Relaxed surfaces of O9LiTi16C14Ta5 (P1)

Miller indices refer to the conventional cell with roughly a = 6.8 Å, b = 6.8 Å, c = 11.0 Å, alpha = 108.1°, beta = 79.3°, gamma = 107.5°. A slab's termination, or an adsorbate's site, needn't be the most stable one. Unless it was free, the lattice is the bulk crystal's, which may come from another functional.

A (001) slab (14 C, 1 Li, 9 O, 5 Ta and 16 Ti atoms), relaxed in r2SCAN with the first 17 atoms held:
45
Lattice="6.8424 0 0 2.0454 6.5496 0 0 0 24.7845" pbc="T T F"
C 3.429 0.381 10.506
Ta 5.515 4.731 10.789
C 5.492 2.545 10.971
Ti 5.481 0.441 11.298
C 7.549 4.806 11.449
Ti 7.509 2.637 11.741
C 0.686 0.51 11.888
Ta 2.72 4.881 12.121
C 2.743 2.712 12.326
Ta 2.752 0.561 12.617
C 4.811 4.959 12.903
Ta 4.838 2.79 13.102
C 4.825 0.611 13.344
Ti 6.884 5.034 13.481
C 6.852 2.859 13.777
Ti 6.877 0.675 13.944
C 2.064 5.127 14.259
O 2.311 4.166 7.603
Li 2.364 2.228 7.715
O 2.229 0.004 7.99
Ti 4.072 4.576 8.204
O 4.238 2.209 8.369
C 6.161 4.502 8.639
Ti 4.11 0.049 8.672
Ti 6.099 2.48 9.073
O 6.143 0.237 9.154
Ti 8.206 4.571 9.259
O 1.308 2.399 9.557
Ti 1.36 0.242 9.888
C 3.41 4.681 10.056
Ti 3.453 2.533 10.389
Ta 2.074 2.929 14.388
C 2.103 0.738 14.735
Ti 4.146 5.141 14.886
C 4.164 3.019 15.237
Ti 4.148 0.907 15.388
O 6.232 5.227 15.598
Ti 6.275 3.065 15.691
O 6.195 0.875 16.061
Ti 8.232 5.214 16.117
Ti 1.447 1.013 16.575
C 1.322 3.159 16.553
O 3.246 5.395 16.886
Ti 3.226 3.224 17.01
O 3.263 1.287 17.276

A (301) slab (70 C, 5 Li, 45 O, 25 Ta and 80 Ti atoms), relaxed in r2SCAN with the first 45 atoms held:
225
Lattice="6.8424 0 0 -1.2684 31.2188 0 0 0 23.8174" pbc="T T F"
Ti 2.118 0.673 11.793
Ti -0.583 29.17 11.8
O 1.411 29.876 11.809
O 4.102 1.27 11.921
Ti 6.224 2.046 11.887
C 1.401 2.654 11.933
Ti 3.418 3.429 11.92
C 5.494 4.019 11.906
Ta 0.747 4.799 11.907
C 2.761 5.477 11.909
Ta 4.795 6.14 11.888
C 0.06 6.869 11.91
Ti 2.106 7.547 11.877
C 4.126 8.202 11.906
Ti 6.159 8.827 11.892
Ti 3.511 10.195 11.876
C 5.549 10.818 11.902
Ti 0.729 11.471 11.881
C 2.772 12.153 11.895
Ta 4.881 12.879 11.911
C 0.073 13.543 11.904
Ta 2.086 14.22 11.899
C 4.177 15.005 11.902
Ti -0.592 15.588 11.886
C 1.431 16.371 11.874
Ti 3.472 17 11.922
O 5.577 17.682 11.901
O 2.668 19.021 11.858
O 0.218 20.382 11.929
O 4.188 21.712 11.897
C 1.455 23.005 11.866
Ti 3.507 23.8 11.887
C 5.555 24.393 11.879
Ta 0.779 25.124 11.904
C 2.851 25.852 11.928
Ti 4.903 26.455 11.926
C 0.107 27.233 11.94
Ti 2.12 27.857 11.856
O 4.201 28.59 11.926
O -1.155 31.202 11.944
O 1.423 9.511 12.024
Ti 0.676 18.349 12.018
Ti 2.208 21.073 12.014
Ti -0.579 22.374 11.968
Li 3.454 30.505 11.989
C 4.169 14.852 7.433
C 2.832 25.86 7.446
C 1.401 2.68 7.459
C 5.484 4.065 7.477
C 2.766 5.537 7.507
C 0.031 6.887 7.512
O 1.234 9.496 7.473
C 0.092 13.478 7.494
C 1.429 16.31 7.496
C 5.565 17.702 7.502
C 2.788 19.044 7.534
C 4.207 21.671 7.531
C 1.436 23.013 7.524
C 5.568 24.399 7.507
C 0.075 27.217 7.463
O 0.171 0.028 7.631
O 4.101 1.418 7.633
Ti 3.439 3.478 7.641
Ta 0.713 4.801 7.645
Ta -0.599 15.634 7.65
Ta 0.75 25.091 7.646
Ti 4.89 26.444 7.644
O 4.231 28.483 7.649
O 1.301 29.858 7.607
Ti 2.144 0.732 7.712
Ti 6.171 2.061 7.663
Ti 4.804 6.152 7.674
O 4.16 8.25 7.68
Li 3.287 10.11 7.716
O 5.693 10.872 7.654
O 2.733 12.1 7.666
Ti 4.893 12.899 7.682
Ti 2.109 14.268 7.656
Ta 3.476 16.988 7.652
Ti 0.756 18.34 7.726
Ti 4.827 19.672 7.678
O 0.074 20.358 7.715
Ti 2.184 21.034 7.737
Ti -0.612 22.358 7.738
Ta 3.519 23.728 7.657
Ti 2.15 27.845 7.676
Ti -0.656 29.162 7.719
Ti 2.024 7.485 7.757
Ti 6.271 8.791 7.778
Ti 0.755 11.592 7.79
Ti 0.051 0.011 9.688
C 2.098 0.651 9.729
Ti 4.127 1.305 9.687
C 6.159 1.991 9.711
Ta 1.416 2.692 9.744
C 3.455 3.376 9.716
Ta 5.471 4.063 9.749
C 0.727 4.821 9.694
C 4.803 6.183 9.695
O 2.089 7.514 9.745
O 6.133 8.843 9.722
C 4.869 12.849 9.694
Ti 0.05 13.636 9.745
C 2.099 14.215 9.701
C -0.596 15.671 9.725
Ti 5.5 17.65 9.713
Ti 2.83 18.972 9.693
O 4.812 19.691 9.661
Ti 4.204 21.718 9.695
C 3.525 23.705 9.734
C 0.757 25.06 9.7
C 4.873 26.511 9.718
Ta 0.071 27.186 9.741
C 2.169 27.899 9.724
Ti 4.199 28.587 9.699
C -0.609 29.234 9.736
Ti 1.439 29.885 9.703
Ti 2.801 5.403 9.756
Ti 0.003 6.825 9.77
Ti 4.067 8.164 9.82
O 3.591 10.202 9.772
Ti 5.547 10.878 9.84
O 0.74 11.531 9.755
Ti 2.854 12.215 9.789
Ta 4.159 14.954 9.752
Ti 1.463 16.271 9.768
C 3.482 17.027 9.756
O 0.743 18.396 9.763
O 2.185 21.007 9.775
O -0.607 22.313 9.761
Ti 1.501 23.079 9.759
Ti 5.525 24.47 9.778
Ta 2.856 25.82 9.755
Li -0.014 20.316 9.877
O 3.539 30.55 9.86
O 2.078 0.681 14.047
Ti 1.381 2.755 14.038
Ti -0.047 6.798 14.033
Ti 4.202 8.15 13.981
O 6.154 8.834 13.974
Ti 5.567 10.859 13.996
Ti 2.849 12.22 14.043
Ti 2.866 25.764 14.027
O -0.695 29.206 14.037
Ti 0.082 0.058 14.122
Ti 4.137 1.36 14.109
C 6.191 1.988 14.056
C 3.432 3.351 14.083
Ta 5.513 4.074 14.057
C 0.736 4.8 14.104
Ti 2.786 5.396 14.071
C 4.802 6.169 14.115
O 2.073 7.53 14.076
Li 1.291 9.442 14.123
O 3.519 10.174 14.086
O 0.744 11.453 14.086
C 4.87 12.851 14.103
Ti 0.024 13.613 14.063
C 2.1 14.205 14.111
Ta 4.201 14.961 14.055
C -0.622 15.648 14.094
Ta 1.414 16.327 14.052
C 3.514 17.035 14.087
Ti 5.56 17.713 14.073
C 0.736 18.373 14.067
Ti 2.775 19.013 14.073
Ti 0.127 20.361 14.056
C 2.17 21.008 14.067
Ti 4.195 21.654 14.062
C -0.609 22.344 14.073
Ta 1.494 23.057 14.061
C 3.534 23.732 14.098
Ta 5.549 24.419 14.05
C 0.798 25.183 14.109
C 4.884 26.541 14.078
Ti 0.098 27.188 14.052
O 2.177 27.862 14.05
Ti 4.143 28.505 14.118
O 3.675 30.565 14.082
O 4.876 19.692 14.173
Ti 2.093 0.64 16.074
Ti 0.723 4.746 16.147
Ti 4.799 6.131 16.13
O 0.132 6.796 16.131
Ti 2.051 7.405 16.05
O 3.93 8.123 16.121
Ti 3.468 10.267 16.052
O 5.48 10.881 16.121
Ti 0.774 11.538 16.087
Ti 4.871 12.89 16.135
Ti 3.488 16.95 16.133
Ti 0.725 18.291 16.079
Ti 2.185 21.088 16.076
Ti -0.573 22.421 16.12
Ta 4.883 26.516 16.149
Ti 2.156 27.905 16.068
Ti -0.604 29.213 16.061
Ti 3.57 30.556 16.081
Ta 6.205 2.02 16.153
Ta 3.434 3.377 16.159
O 1.671 9.553 16.176
Ta 2.112 14.227 16.163
Ti -0.609 15.557 16.168
O 5.553 17.703 16.192
O 2.739 19.028 16.202
Li 4.872 19.683 16.195
O 0.178 20.355 16.217
O 4.185 21.671 16.181
Ti 3.51 23.802 16.168
Ta 0.809 25.156 16.162
C 4.205 28.574 16.246
C 4.118 1.313 16.282
C 1.409 2.695 16.314
C 2.749 5.532 16.319
C 2.793 12.144 16.308
C 0.061 13.503 16.308
C 4.187 14.975 16.338
C 1.433 16.35 16.347
C 2.835 25.84 16.308
C 0.12 27.224 16.27
O 1.488 29.876 16.26
C -1.23 31.187 16.261
C 5.507 4.16 16.367
C 1.48 23.022 16.351
C 5.566 24.381 16.362

A (1-30) slab (70 C, 5 Li, 45 O, 25 Ta and 80 Ti atoms), relaxed in r2SCAN with the first 45 atoms held:
225
Lattice="10.9474 0 0 -1.7801 19.5808 0 0 0 23.8258" pbc="T T F"
O 2.086 0.405 11.778
Ti 1.649 13.524 11.836
O 1.148 15.71 11.828
Ti 4.193 0.792 11.906
C 6.272 1.304 11.94
Ti 8.401 1.687 11.907
O 10.604 2.133 11.899
Ti 5.923 3.408 11.932
C 8.029 3.845 11.909
Ti 10.151 4.307 11.877
O 1.27 4.575 11.905
Ti 3.279 5.128 11.944
C 5.414 5.537 11.912
Ti 7.518 5.98 11.897
O 9.677 6.402 11.874
O 2.907 7.252 11.919
Ti 5.056 7.697 11.906
C 7.176 8.084 11.881
Ti 9.253 8.578 11.941
Ti 2.438 9.478 11.872
C 4.53 9.76 11.927
Ta 6.722 10.229 11.87
C 8.86 10.659 11.868
C 2.003 11.495 11.905
Ta 4.128 11.916 11.888
C 6.321 12.369 11.884
Ti 8.399 12.77 11.923
C 3.649 14.081 11.94
Ta 5.837 14.485 11.913
C 8.013 14.888 11.884
Ti -0.948 15.433 11.927
Ti 3.282 16.2 11.871
C 5.346 16.599 11.94
Ta 7.531 17.06 11.933
C -1.287 17.472 11.918
Ti 0.75 17.915 11.872
C 7.137 19.21 11.894
Li 1.681 2.478 12.004
O 3.704 2.957 11.966
O 0.394 9.048 11.976
Ti -0.039 11.092 11.955
O -0.433 13.263 12.048
C 2.803 18.311 11.955
Ta 4.938 18.739 11.952
Ti -1.709 19.488 11.986
C 5.488 5.554 7.443
C 6.35 1.253 7.474
C 3.724 2.94 7.476
C 8.056 3.821 7.476
C 1.213 4.677 7.516
C 2.843 7.267 7.533
C 7.218 8.102 7.516
C 4.532 9.788 7.488
C 8.863 10.663 7.527
C 1.977 11.488 7.547
C 6.332 12.391 7.497
O -0.46 13.054 7.537
C 3.656 14.056 7.518
C 5.455 16.607 7.486
C 2.79 18.276 7.484
Ta 5.875 3.395 7.645
Ti 4.897 18.72 7.646
O 2.146 0.421 7.674
Ti 4.21 0.865 7.672
Ti 8.41 1.708 7.68
O 10.54 2.237 7.706
Ti 1.706 2.61 7.692
Ti 10.117 4.241 7.731
Ta 3.331 5.092 7.673
Ti 7.535 5.975 7.66
O 9.732 6.459 7.697
Ti 0.903 6.76 7.703
Ta 4.997 7.673 7.669
O 0.335 8.895 7.66
Ta 6.693 10.235 7.672
Ta 4.126 11.927 7.677
Ti 5.828 14.462 7.674
O 7.984 14.918 7.708
Li -0.926 15.3 7.681
O 1.125 15.694 7.698
Ti 3.292 16.152 7.676
Ti 7.513 17.127 7.726
O -1.325 17.339 7.706
Ti 0.687 17.931 7.733
O 7.032 19.084 7.653
Ti 9.205 8.648 7.77
Ti 2.479 9.379 7.757
Ti -0.053 11.142 7.797
Ti 8.418 12.686 7.756
Ti 1.613 13.535 7.789
Ti 2.133 0.31 9.699
C 8.478 1.686 9.717
Ti 10.491 2.232 9.735
O 1.655 2.518 9.714
Ti 3.755 3 9.718
C 5.844 3.401 9.738
C 7.608 6.007 9.722
O 0.818 6.792 9.674
C 4.981 7.689 9.74
C 6.728 10.23 9.71
Ti 8.816 10.696 9.737
O -0.03 10.99 9.742
C 4.121 11.91 9.709
O 8.363 12.784 9.732
C 5.873 14.464 9.699
Ti 1.148 15.863 9.704
C 3.235 16.132 9.742
Ta 5.377 16.605 9.725
C 7.541 17.053 9.71
Ti -1.321 17.47 9.75
Ta 2.821 18.29 9.743
C 4.997 18.743 9.706
C 4.141 0.879 9.759
Ta 6.301 1.274 9.763
Ta 8.02 3.854 9.782
C 10.145 4.262 9.775
Ti 1.235 4.697 9.772
C 3.298 5.096 9.777
Ta 5.434 5.534 9.798
Ti 9.713 6.271 9.785
Ti 2.901 7.158 9.755
Ti 7.096 8.065 9.78
O 9.288 8.523 9.769
O 2.412 9.352 9.777
Ti 4.616 9.794 9.785
Ti 2.01 11.502 9.774
Ti 6.215 12.363 9.762
O 1.609 13.62 9.755
Ti 3.76 14.075 9.769
Ti 7.947 14.954 9.771
C 0.711 17.872 9.759
Ti 7.085 19.16 9.781
O 0.051 0.059 9.909
Li 0.376 8.841 9.855
O -0.909 15.429 9.863
O 1.609 13.605 13.918
Ti 6.348 1.319 14.041
Ta 8.006 3.849 14.023
C 10.148 4.283 14.044
Ti 1.262 4.721 14.041
C 3.302 5.116 14.044
Ta 5.421 5.532 14.037
Ti 2.942 7.137 14.032
O 2.443 9.323 13.96
Ti 4.601 9.815 14.035
Ti 7.039 19.166 14.037
O 0.033 0.018 14.055
O 4.219 0.869 14.056
C 8.466 1.698 14.082
Ti 10.546 2.207 14.078
O 1.664 2.651 14.085
Ti 3.742 3.107 14.064
C 5.841 3.38 14.099
C 7.605 5.982 14.084
Ti 9.703 6.386 14.074
C 4.97 7.699 14.096
Ta 7.159 8.112 14.059
C 9.306 8.506 14.058
Ti 0.343 9.069 14.08
C 6.669 10.224 14.119
Ta 8.84 10.68 14.077
C 0.005 11.095 14.062
Ti 2.03 11.541 14.07
C 4.12 11.925 14.11
Ta 6.282 12.361 14.09
C 8.43 12.836 14.082
Ti -0.422 13.099 14.145
Ti 3.724 14.002 14.06
C 5.801 14.505 14.119
Ti 7.916 14.891 14.051
O -0.837 15.351 14.077
Li 1.229 15.629 14.141
O 3.232 16.161 14.113
Ti 5.448 16.6 14.071
C 7.538 17.048 14.114
Ti -1.307 17.497 14.053
O 0.774 17.818 14.069
Ti 2.837 18.323 14.085
C 4.933 18.735 14.114
O 0.841 6.864 14.152
Ti 4.213 0.743 16.037
Ti 0.751 17.884 16.018
Ti 0.036 0.009 16.053
Ti 1.604 2.596 16.069
O 3.716 2.939 16.123
Ta 10.121 4.287 16.141
Ti 3.327 5.152 16.086
Ti 0.782 6.759 16.138
O 2.886 7.235 16.113
Ti 5.064 7.679 16.13
Ti 9.253 8.519 16.14
O 0.435 8.94 16.129
Ti -0.002 11.15 16.086
O 2.085 11.362 16.11
Ti 4.131 11.967 16.093
O 3.794 13.968 16.127
Ti 5.845 14.503 16.148
Ti -0.904 15.425 16.069
Ti 3.242 16.3 16.107
Ta 7.537 17.042 16.149
Ta 8.453 1.71 16.153
Ti 5.912 3.41 16.162
Ta 7.576 5.985 16.173
Li 2.486 9.392 16.183
O 4.554 9.803 16.17
Ti 6.767 10.243 16.177
Ti 8.363 12.81 16.151
O -0.498 13.199 16.151
O 1.165 15.971 16.16
Ta 4.969 18.737 16.153
O 2.163 0.494 16.286
C 6.222 1.283 16.305
C 10.605 2.116 16.27
C 1.291 4.698 16.297
C 5.391 5.569 16.348
C 9.723 6.443 16.344
C 7.105 8.13 16.345
C 8.866 10.679 16.334
C 6.215 12.341 16.333
C 8.007 14.91 16.31
C 5.327 16.576 16.329
C -1.264 17.48 16.279
C 2.8 18.308 16.295
C 7.134 19.179 16.335
C 7.96 3.829 16.378

A (100) slab (28 C, 2 Li, 18 O, 10 Ta and 32 Ti atoms), relaxed in r2SCAN with the first 33 atoms held:
90
Lattice="6.8424 0 0 -3.3854 10.4108 0 0 0 27.7098" pbc="T T F"
O 2.159 1.556 11.506
O 4.725 0.231 11.65
Li -0.075 0.884 11.695
Ti -0.654 9.949 11.788
O -2.713 9.409 12.032
Ti 2.048 8.677 12.117
C 0.036 8.084 12.33
Ti -2.011 7.321 12.478
C 2.78 6.731 12.606
Ta 0.707 6.015 12.734
C -1.359 5.294 12.862
Ti 3.436 4.715 12.994
C 1.384 3.934 13.138
O 4.117 2.676 13.439
Ti -0.651 3.338 13.37
O 0.147 1.382 13.748
Ti 2.137 2.075 13.687
O 2.597 0.036 13.962
O 2.12 9.146 14.284
Ti -2.781 9.823 14.259
Ti 0.015 8.484 14.446
C -2.026 7.859 14.531
Ti 2.793 7.095 14.706
C 0.72 6.528 14.843
Ta -1.371 5.76 15.004
C 3.458 5.099 15.149
Ta 1.424 4.451 15.295
C -0.685 3.738 15.431
Ti 4.114 3.067 15.559
C 2.092 2.434 15.716
Ti 0.054 1.819 15.821
Ti 2.702 0.484 16.122
O 4.808 1.18 16.108
O 1.227 9.541 7.591
O -2.642 8.388 7.84
Ti -0.616 8.9 7.78
C 0.015 7.078 7.987
Ti 2.124 7.771 8.049
C 2.774 5.784 8.218
Ti -2.034 6.375 8.311
C -1.335 4.38 8.576
Ta 0.7 5.075 8.585
C 1.373 3.039 8.887
Ta 3.459 3.776 8.884
C 4.13 1.768 9.197
Ti -0.673 2.464 9.231
Ti 2.089 1.218 9.506
Ti 1.342 10.247 9.466
O 0.015 0.498 9.586
C -0.674 9.588 9.707
Ti -2.708 8.944 9.851
C 2.103 8.285 10.03
Ta 0.013 7.571 10.214
C -2.034 6.92 10.318
Ta 2.799 6.24 10.5
C 0.692 5.492 10.594
Ti -1.378 4.925 10.789
C 3.467 4.16 10.922
Ti 1.435 3.57 11.068
O -0.656 2.811 11.226
Ti 4.167 2.194 11.298
C -2.724 10.281 16.262
Ti 2.093 9.647 16.379
C 0.053 8.971 16.548
Ta -2.047 8.266 16.654
C 2.758 7.625 16.838
Ta 0.743 6.943 16.947
Ti 3.406 5.632 17.237
C -1.362 6.216 17.161
C 1.412 4.882 17.442
Ti -0.62 4.267 17.488
O 4.124 3.534 17.739
Ti 2.118 2.892 17.761
O 0.087 2.264 18.067
O 2.669 0.917 18.195
Ti 0.658 0.156 18.256
Li 4.72 1.452 18.453
O 2.101 10.024 18.477
Ti 0.024 9.315 18.565
Ti 2.764 7.989 18.883
C -2.029 8.779 18.907
Ta -1.36 6.703 19.152
C 0.728 7.439 19.178
Ti 1.427 5.408 19.405
C 3.443 6.021 19.466
Ti 4.14 4.048 19.653
C -0.655 4.741 19.705
Ti -0.045 2.956 19.929
O 2.013 3.414 19.871
O 5.082 2.346 20.212

A (010) slab (28 C, 2 Li, 18 O, 10 Ta and 32 Ti atoms), relaxed in r2SCAN with the first 33 atoms held:
90
Lattice="6.8616 0 0 -2.072 10.7496 0 0 0 27.1629" pbc="T T F"
O 5.498 1.843 11.371
Ti 3.51 10.489 11.488
Ti 5.517 4.001 11.648
C 5.484 6.11 11.813
Ta -1.37 8.345 11.955
C -1.376 10.508 12.075
Ti 0.701 1.84 12.156
C 0.688 3.923 12.378
Ta 0.684 6.1 12.514
C 0.723 8.339 12.611
O 2.689 1.782 12.793
Ti 0.572 10.441 12.753
Ti 2.721 3.915 12.977
C 2.768 6.039 13.193
Ti 2.735 8.191 13.293
O 2.746 10.383 13.424
O 4.803 3.884 13.739
Ti 4.794 6.081 13.853
C 4.813 8.227 13.981
Ti 4.799 10.399 14.082
O 0.131 1.719 14.297
Ti -0.02 3.795 14.41
C 0.018 5.963 14.528
Ti 0.034 8.11 14.646
O 0.043 10.372 14.759
Li 2.19 1.697 14.877
O 2.094 3.741 15.087
Ti 2.095 5.984 15.222
C 2.059 8.145 15.315
Ti 2.13 10.277 15.511
Ti 4.27 3.738 15.719
O 4.123 1.657 15.756
C 4.103 5.845 15.896
O 0.2 2.288 7.532
C 0.217 6.529 7.629
Ti 0.257 4.31 7.657
Ti 0.282 8.61 8.032
O 0.156 10.701 8.076
C 2.143 4.202 8.176
Ti 2.041 2.006 8.256
Ti 2.1 6.345 8.485
O 2.106 8.573 8.604
Li 4.158 0.007 8.755
O 4.107 2.02 8.894
Ti 4.06 4.198 9.045
C 4.083 6.371 9.002
Ti 6.261 2.048 9.327
Ti 4.043 8.456 9.331
O 4.067 10.625 9.447
C -0.715 4.109 9.506
Ta -0.715 6.31 9.584
C -0.691 8.496 9.795
Ti -0.778 10.576 10.006
C 1.36 1.915 10.138
Ta 1.359 4.085 10.306
C 1.375 6.297 10.411
Ti 1.342 8.38 10.632
Ti 3.366 1.959 10.829
O 1.387 10.584 10.823
C 3.465 4.002 11.01
Ta 3.444 6.176 11.162
C 3.398 8.408 11.239
Ta 4.128 8.081 15.947
C 4.15 10.267 16.129
Ti 6.162 1.614 16.208
C -0.635 3.686 16.402
Ta -0.652 5.852 16.516
C -0.655 8.059 16.695
Ti -0.635 10.157 16.788
O 1.393 1.586 17.012
Ti 1.321 3.738 17.106
C 1.43 5.775 17.33
Ta 1.456 7.965 17.495
C 1.374 10.186 17.536
O 3.473 3.598 17.67
Ti 3.522 5.798 17.847
Ti 3.597 1.492 17.873
Ta 3.526 10.112 18.106
C 3.47 7.893 18.158
Ti 5.585 3.577 18.322
C 5.547 1.508 18.414
C 5.473 5.687 18.703
Ta -1.35 7.906 18.65
Ti 0.709 1.421 18.859
C -1.357 10.077 18.921
O 0.648 3.561 19.062
Ti 0.526 5.724 19.206
Ti 0.539 9.996 19.422
O 2.613 1.274 19.523
C 0.593 7.809 19.52

A (100) slab (56 C, 4 Li, 36 O, 20 Ta and 64 Ti atoms), relaxed in r2SCAN with the first 62 atoms held:
180
Lattice="10.9474 0 0 4.2319 13.014 0 0 0 27.985" pbc="T T F"
O 4.226 5.702 11.781
O 6.342 12.209 11.781
O 2.174 3.671 11.925
O 4.29 10.178 11.925
Li 2.163 1.526 11.97
Li 4.278 8.033 11.97
Ti 2.131 5.781 12.063
Ti 4.247 12.288 12.063
O 11.085 1.399 12.307
O 13.201 7.906 12.307
Ti 11.033 3.604 12.392
Ti 13.149 10.111 12.392
C 11.091 5.702 12.605
C 13.207 12.209 12.605
Ti 8.883 1.377 12.753
Ti 10.999 7.884 12.753
C 8.956 3.511 12.881
C 11.072 10.018 12.881
Ta 8.916 5.703 13.009
Ta 11.032 12.21 13.009
C 6.754 1.384 13.138
C 8.87 7.891 13.138
Ti 6.836 3.51 13.269
Ti 8.952 10.017 13.269
C 6.728 5.703 13.414
C 8.844 12.21 13.414
Ti 4.674 1.315 13.646
Ti 6.79 7.822 13.646
O 4.687 3.493 13.714
O 6.803 10 13.714
O 2.568 1.162 14.023
Ti 4.727 5.562 13.962
O 4.684 7.669 14.023
Ti 6.843 12.069 13.962
O 2.646 5.755 14.237
O 4.761 12.262 14.237
Ti 0.553 1.336 14.534
Ti 2.669 7.843 14.534
O 11.457 3.391 14.559
O 13.573 9.898 14.559
Ti 11.478 5.597 14.721
Ti 13.594 12.104 14.721
C 9.399 1.225 14.806
C 11.515 7.732 14.806
Ti 9.298 3.385 14.981
Ti 11.414 9.892 14.981
C 9.4 5.532 15.118
C 11.516 12.038 15.118
Ta 7.2 1.251 15.279
Ta 9.316 7.758 15.279
C 7.194 3.37 15.425
C 9.31 9.877 15.425
Ta 7.207 5.505 15.57
Ta 9.323 12.012 15.57
C 5.065 1.225 15.706
C 7.181 7.732 15.706
Ti 5.059 3.374 15.834
Ti 7.175 9.881 15.834
C 5.082 5.493 15.991
C 7.198 12 15.991
Ti 3.012 1.115 16.096
Ti 5.128 7.622 16.096
Ti 5.261 10.584 7.545
O 5.328 12.411 7.559
O 3.406 10.469 7.785
O 12.113 4.115 7.87
Ti 12.081 6.061 8.057
O 12.223 8.145 8.112
Ti 14.332 12.723 8.108
O 10.104 1.687 8.155
C 12.299 12.527 8.227
Ti 10.154 3.811 8.333
C 10.151 6.026 8.266
Ti 12.279 10.33 8.32
C 8.062 3.803 8.492
C 10.191 10.308 8.493
Ti 7.995 1.674 8.585
Ti 10.122 8.185 8.585
C 8.018 8.13 8.837
C 5.883 1.638 8.852
Ta 8.038 5.99 8.858
Ta 10.172 12.503 8.851
C 5.882 5.987 9.144
Ta 8.076 10.276 9.101
Ta 5.94 3.77 9.158
C 8.031 12.498 9.162
C 5.904 10.251 9.409
Ti 3.857 1.597 9.5
C 3.823 3.758 9.477
Ti 5.971 8.067 9.459
Ti 6.004 12.413 9.522
Ti 1.802 3.783 9.745
O 1.771 1.572 9.843
Ti 3.927 5.874 9.781
O 3.879 8.052 9.906
Ti 3.871 10.251 9.904
C 12.745 5.905 9.983
C 14.853 12.425 10.041
Ti 12.745 8.036 10.132
Ti 10.638 1.551 10.179
C 10.644 3.678 10.313
C 12.75 10.177 10.305
Ta 10.616 5.882 10.493
Ta 12.718 12.39 10.477
C 8.501 1.524 10.598
C 10.624 8.029 10.597
Ta 8.48 3.65 10.775
Ta 10.619 10.151 10.773
C 8.427 5.875 10.872
C 10.531 12.382 10.872
Ti 6.41 1.515 11.068
Ti 8.526 8.021 11.058
C 6.3 3.647 11.198
C 8.419 10.164 11.16
Ti 6.369 5.758 11.345
Ti 8.471 12.27 11.331
O 4.179 1.489 11.492
O 6.31 8.022 11.468
Ti 6.315 10.136 11.458
Ti 4.215 3.595 11.57
O 3.052 3.308 16.363
Ti 3.051 5.506 16.386
O 5.165 9.812 16.362
Ti 5.17 12.001 16.392
C 0.966 1.132 16.529
C 3.09 7.648 16.538
Ti 11.918 3.26 16.642
Ti 14.051 9.776 16.658
C 11.94 5.408 16.816
C 14.041 11.913 16.823
Ta 9.794 1.107 16.928
Ta 11.915 7.628 16.929
C 9.825 3.249 17.104
C 11.923 9.766 17.119
Ta 9.804 5.38 17.216
Ta 11.882 11.896 17.236
C 7.616 1.098 17.44
C 9.754 7.607 17.434
Ti 7.744 3.243 17.502
Ti 9.829 9.766 17.517
C 7.635 5.376 17.716
C 9.723 11.91 17.74
Ti 7.671 7.499 17.753
Ti 5.496 1.019 17.897
O 5.491 3.234 18.048
Ti 5.508 5.321 18.023
O 7.629 9.705 18.008
Ti 7.64 11.905 18.082
O 3.369 0.963 18.178
Li 3.341 3.134 18.322
O 5.551 7.435 18.359
Ti 1.284 1.034 18.51
O 3.474 5.403 18.47
Ti 3.371 7.564 18.529
O 5.564 11.912 18.468
O 1.399 3.124 18.74
O 3.471 9.646 18.75
Ti 12.298 5.322 18.826
Li 5.467 9.804 18.757
Ti 14.392 11.832 18.83
Ti 10.202 3.117 19.142
C 10.287 0.935 19.177
C 12.405 7.45 19.178
Ti 12.262 9.651 19.165
Ta 8.095 0.911 19.432
C 10.295 5.233 19.445
Ta 10.228 7.444 19.423
C 12.357 11.758 19.465
C 8.147 3.091 19.724
Ti 8.176 5.213 19.671
C 10.2 9.601 19.724
Ti 10.135 11.767 19.712
C 6.013 1.038 19.945
Ti 6.204 3.058 19.921
Ti 8.102 9.559 19.91
C 8.145 7.343 19.97
O 8.143 11.486 20.035
O 6.069 5.217 20.178
Ti 6.266 7.326 20.213
O 6.207 9.139 20.496
